Relaxed crystal structures

Cu5Rh3O8 (R-3m), relaxed in r2SCAN:
{"group": "R-3m", "cell": {"a": 6.111, "c": 17.023}, "sites": [["Cu", "3a", 0, 0, 0], ["Rh", "9e", 0.5, 0, 0], ["Cu", "3b", 0, 0, 0.5], ["Cu", "9d", 0.5, 0, 0.5], ["O", "6c", 0, 0, 0.3931], ["O", "18h", 0.5011, 0.4989, 0.393]]}

Cu5Ga3O8 (R-3m), relaxed in r2SCAN:
{"group": "R-3m", "cell": {"a": 5.945, "c": 17.089}, "sites": [["Cu", "3a", 0, 0, 0], ["Ga", "9e", 0.5, 0, 0], ["Cu", "3b", 0, 0, 0.5], ["Cu", "9d", 0.5, 0, 0.5], ["O", "6c", 0, 0, 0.3928], ["O", "18h", 0.4973, 0.5027, 0.393]]}

SrCu2O3 (P4/mmm), relaxed in r2SCAN:
{"group": "P4/mmm", "cell": {"a": 3.692, "c": 11.39}, "sites": [["Cu", "1a", 0, 0, 0], ["Cu", "2g", 0, 0, 0.3717], ["Cu", "1d", 0.5, 0.5, 0.5], ["Sr", "2h", 0.5, 0.5, 0.2059], ["O", "2g", 0, 0, 0.1571], ["O", "4i", 0, 0.5, 0.3803]]}
